Relaxed structures: F-43m ZnTe(111)A on P3121 Se(10-10)

8 cells of ZnTe(111)A on 6 of Se(10-10), with [10-1] along [1-210]; the film is strained by +1.3% and +0.2% in the plane and −0.3% along its normal. The learned potential PET-MAD placed the film on the substrate, for up to three pairs of terminations. DFT then relaxed up to 6 Å on each side of the interface, with the rest of the substrate held and the rest of the film rigid, and the same atoms of each slab alone.

The interface (108 Se, 56 Te and 56 Zn atoms), relaxed in r2SCAN+rVV10:
220
Lattice="8.6239 0 0 0 15.0937 0 0 0 60.48" pbc="T T F"
Se 2.602 4.926 7.776
Se 6.913 4.926 7.776
Se 2.602 9.957 7.776
Se 6.913 9.957 7.776
Se 2.602 14.988 7.776
Se 6.913 14.988 7.776
Se 1.185 1.598 8.555
Se 5.496 1.598 8.555
Se 1.185 6.629 8.555
Se 5.496 6.629 8.555
Se 1.185 11.66 8.555
Se 5.496 11.66 8.555
Se 2.619 3.26 9.471
Se 6.931 3.26 9.471
Se 2.619 8.291 9.471
Se 6.931 8.291 9.471
Se 2.619 13.322 9.471
Se 6.931 13.322 9.471
Se 0.456 5.018 11.656
Se 4.768 5.018 11.656
Se 0.456 10.05 11.656
Se 4.768 10.05 11.656
Se 0.456 15.081 11.656
Se 4.768 15.081 11.656
Se 3.33 1.677 12.5
Se 7.642 1.677 12.5
Se 3.33 6.708 12.5
Se 7.642 6.708 12.5
Se 3.33 11.739 12.5
Se 7.642 11.739 12.5
Se 0.491 3.354 13.351
Se 4.803 3.354 13.351
Se 0.491 8.385 13.351
Se 4.803 8.385 13.351
Se 0.491 13.417 13.351
Se 4.803 13.417 13.351
Se 2.647 0 15.384
Se 6.959 0 15.384
Se 2.647 5.031 15.384
Se 6.959 5.031 15.384
Se 2.647 10.062 15.384
Se 6.959 10.062 15.384
Se 1.174 1.677 16.235
Se 5.486 1.677 16.235
Se 1.174 6.708 16.235
Se 5.486 6.708 16.235
Se 1.174 11.739 16.235
Se 5.486 11.739 16.235
Se 2.647 3.354 17.085
Se 6.959 3.354 17.085
Se 2.647 8.385 17.085
Se 6.959 8.385 17.085
Se 2.647 13.417 17.085
Se 6.959 13.417 17.085
Se 0.491 0 19.118
Se 4.803 0 19.118
Se 0.491 5.031 19.118
Se 4.803 5.031 19.118
Se 0.491 10.062 19.118
Se 4.803 10.062 19.118
Se 3.33 1.677 19.969
Se 7.642 1.677 19.969
Se 3.33 6.708 19.969
Se 7.642 6.708 19.969
Se 3.33 11.739 19.969
Se 7.642 11.739 19.969
Se 0.491 3.354 20.82
Se 4.803 3.354 20.82
Se 0.491 8.385 20.82
Se 4.803 8.385 20.82
Se 0.491 13.417 20.82
Se 4.803 13.417 20.82
Se 2.647 0 22.852
Se 6.959 0 22.852
Se 2.647 5.031 22.852
Se 6.959 5.031 22.852
Se 2.647 10.062 22.852
Se 6.959 10.062 22.852
Se 1.225 1.707 23.718
Se 5.531 1.704 23.719
Se 5.489 6.696 23.74
Se 5.479 11.746 23.671
Se 1.171 11.75 23.661
Se 1.179 6.694 23.754
Se 2.713 3.377 24.554
Se 7.004 3.382 24.565
Se 2.641 8.384 24.563
Se 6.954 8.381 24.557
Se 2.626 13.419 24.561
Se 6.935 13.419 24.563
Se 0.386 0.098 26.532
Se 4.688 0.108 26.549
Se 0.605 10.142 26.491
Se 4.93 10.149 26.537
Se 0.869 4.942 27.032
Se 5.161 4.978 27.085
Se 7.528 1.688 27.44
Se 3.267 1.744 27.469
Se 3.443 11.726 27.534
Se 7.753 11.738 27.505
Se 8.137 6.771 27.856
Se 3.895 6.814 28.007
Se 0.996 8.586 28.225
Se 5.456 8.609 28.253
Se 0.521 13.511 28.266
Se 4.807 13.522 28.287
Se 0.299 3.259 28.611
Se 4.726 3.249 28.683
Zn 3.955 6.423 30.857
Zn 8.053 6.411 30.879
Zn 3.738 13.884 30.99
Zn 8.319 13.88 31.023
Zn 1.647 2.342 31.142
Zn 5.849 9.841 31.215
Te 3.99 1.328 31.331
Te 7.925 1.306 31.342
Te 6.001 4.916 31.26
Te 1.69 5.04 31.319
Te 1.722 12.331 31.32
Te 3.492 8.896 31.411
Te 8.225 8.925 31.41
Te 6.018 12.52 31.379
Zn 5.973 5.001 33.92
Zn 3.835 1.234 33.982
Zn 8.141 1.223 33.98
Zn 1.656 5.005 34.008
Zn 3.759 8.744 34.012
Zn 8.071 8.752 34.017
Zn 1.674 12.541 33.966
Zn 5.979 12.536 34.062
Te 3.823 3.741 34.85
Te 1.675 15.05 34.847
Te 8.119 3.734 34.85
Te 1.61 7.494 34.891
Te 5.925 7.486 34.867
Te 3.814 11.267 34.876
Te 8.145 11.275 34.876
Te 5.981 15.054 34.869
Zn 3.808 3.718 37.501
Zn 8.12 3.718 37.501
Zn 1.652 7.491 37.501
Zn 5.964 7.491 37.501
Zn 3.808 11.265 37.501
Zn 8.12 11.265 37.501
Zn 1.652 15.038 37.501
Zn 5.964 15.038 37.501
Te 1.651 2.453 38.366
Te 5.963 2.453 38.366
Te 3.807 6.227 38.366
Te 8.119 6.227 38.366
Te 1.651 10 38.366
Te 5.963 10 38.366
Te 3.807 13.773 38.366
Te 8.119 13.773 38.366
Zn 1.652 2.46 41.004
Zn 5.964 2.46 41.004
Zn 3.808 6.234 41.004
Zn 8.12 6.234 41.004
Zn 1.652 10.007 41.004
Zn 5.964 10.007 41.004
Zn 3.808 13.78 41.004
Zn 8.12 13.78 41.004
Te 3.807 1.195 41.869
Te 8.119 1.195 41.869
Te 1.651 4.969 41.869
Te 5.963 4.969 41.869
Te 3.807 8.742 41.869
Te 8.119 8.742 41.869
Te 1.651 12.516 41.869
Te 5.963 12.516 41.869
Zn 3.808 1.202 44.507
Zn 8.12 1.202 44.507
Zn 1.652 4.976 44.507
Zn 5.964 4.976 44.507
Zn 3.808 8.749 44.507
Zn 8.12 8.749 44.507
Zn 1.652 12.523 44.507
Zn 5.964 12.523 44.507
Te 3.807 3.711 45.372
Te 8.119 3.711 45.372
Te 1.651 7.484 45.372
Te 5.963 7.484 45.372
Te 3.807 11.258 45.372
Te 8.119 11.258 45.372
Te 1.651 15.031 45.372
Te 5.963 15.031 45.372
Zn 3.808 3.718 48.01
Zn 8.12 3.718 48.01
Zn 1.652 7.491 48.01
Zn 5.964 7.491 48.01
Zn 3.808 11.265 48.01
Zn 8.12 11.265 48.01
Zn 1.652 15.038 48.01
Zn 5.964 15.038 48.01
Te 5.967 2.454 48.847
Te 3.802 6.207 48.834
Te 1.655 10 48.847
Te 8.114 13.754 48.834
Te 1.646 2.46 48.862
Te 8.121 6.225 48.896
Te 5.958 10.007 48.862
Te 3.809 13.772 48.896
Zn 3.711 5.732 51.37
Zn 8.023 13.279 51.37
Zn 5.913 2.278 51.469
Zn 1.742 2.376 51.496
Zn 1.601 9.825 51.469
Zn 6.054 9.923 51.496
Zn 8.1 6.397 51.552
Zn 3.788 13.944 51.552
Te 8.136 0.98 52.382
Te 3.825 8.527 52.382
Te 3.811 1.253 52.555
Te 5.989 4.969 52.562
Te 8.123 8.8 52.555
Te 1.677 12.515 52.562
Zn 8.104 3.476 52.675
Te 1.55 5.017 52.697
Zn 3.792 11.023 52.675
Te 5.862 12.564 52.697

The strained slab of F-43m ZnTe(111)A alone (56 Te and 56 Zn atoms), relaxed in r2SCAN+rVV10:
112
Lattice="8.6239 0 0 0 15.0937 0 0 0 34.56" pbc="T T F"
Te 4.024 1.333 6.599
Te 7.937 1.332 6.599
Zn 1.668 2.303 6.579
Te 5.98 4.798 6.595
Te 1.668 4.993 6.643
Zn 3.971 6.355 6.581
Zn 7.988 6.356 6.58
Te 3.625 8.878 6.6
Te 8.335 8.878 6.599
Zn 5.979 9.85 6.58
Te 1.669 12.347 6.595
Te 5.98 12.54 6.643
Zn 3.677 13.905 6.58
Zn 8.283 13.904 6.581
Zn 3.841 1.222 9.247
Zn 8.133 1.221 9.247
Zn 5.987 4.98 9.245
Zn 3.821 8.767 9.247
Zn 8.153 8.768 9.247
Zn 1.675 12.527 9.245
Zn 1.674 4.988 9.325
Zn 5.987 12.535 9.325
Te 5.987 7.498 10.134
Te 1.675 15.045 10.134
Te 3.837 3.721 10.159
Te 8.137 3.72 10.159
Te 1.675 7.5 10.16
Te 3.825 11.267 10.159
Te 8.149 11.268 10.159
Te 5.987 15.047 10.16
Zn 3.838 3.707 12.787
Zn 8.15 3.707 12.787
Zn 1.682 7.481 12.787
Zn 5.994 7.481 12.787
Zn 3.838 11.254 12.787
Zn 8.15 11.254 12.787
Zn 1.682 15.027 12.787
Zn 5.994 15.027 12.787
Te 1.681 2.442 13.652
Te 5.993 2.442 13.652
Te 3.837 6.216 13.652
Te 8.149 6.216 13.652
Te 1.681 9.989 13.652
Te 5.993 9.989 13.652
Te 3.837 13.763 13.652
Te 8.149 13.763 13.652
Zn 1.682 2.449 16.29
Zn 5.994 2.449 16.29
Zn 3.838 6.223 16.29
Zn 8.15 6.223 16.29
Zn 1.682 9.996 16.29
Zn 5.994 9.996 16.29
Zn 3.838 13.77 16.29
Zn 8.15 13.77 16.29
Te 3.837 1.185 17.155
Te 8.149 1.185 17.155
Te 1.681 4.958 17.155
Te 5.993 4.958 17.155
Te 3.837 8.732 17.155
Te 8.149 8.732 17.155
Te 1.681 12.505 17.155
Te 5.993 12.505 17.155
Zn 3.838 1.192 19.793
Zn 8.15 1.192 19.793
Zn 1.682 4.965 19.793
Zn 5.994 4.965 19.793
Zn 3.838 8.738 19.793
Zn 8.15 8.738 19.793
Zn 1.682 12.512 19.793
Zn 5.994 12.512 19.793
Te 3.837 3.7 20.658
Te 8.149 3.7 20.658
Te 1.681 7.474 20.658
Te 5.993 7.474 20.658
Te 3.837 11.247 20.658
Te 8.149 11.247 20.658
Te 1.681 15.021 20.658
Te 5.993 15.021 20.658
Zn 3.838 3.707 23.297
Zn 8.15 3.707 23.297
Zn 1.682 7.481 23.297
Zn 5.994 7.481 23.297
Zn 3.838 11.254 23.297
Zn 8.15 11.254 23.297
Zn 1.682 15.027 23.297
Zn 5.994 15.027 23.297
Te 1.676 2.45 24.148
Te 5.997 2.443 24.133
Te 3.832 6.196 24.121
Te 1.685 9.99 24.133
Te 5.988 9.996 24.148
Te 8.144 13.743 24.121
Te 8.151 6.214 24.183
Te 3.839 13.761 24.183
Zn 3.741 5.722 26.656
Zn 8.053 13.268 26.656
Zn 5.943 2.267 26.755
Zn 1.772 2.366 26.782
Zn 8.13 6.386 26.838
Zn 1.631 9.814 26.755
Zn 6.084 9.912 26.782
Zn 3.818 13.933 26.838
Te 8.166 0.969 27.668
Te 3.855 8.516 27.668
Te 3.841 1.242 27.841
Te 6.019 4.958 27.849
Te 8.153 8.789 27.841
Te 1.707 12.505 27.849
Zn 8.134 3.465 27.961
Te 1.58 5.006 27.983
Zn 3.822 11.012 27.961
Te 5.892 12.553 27.983
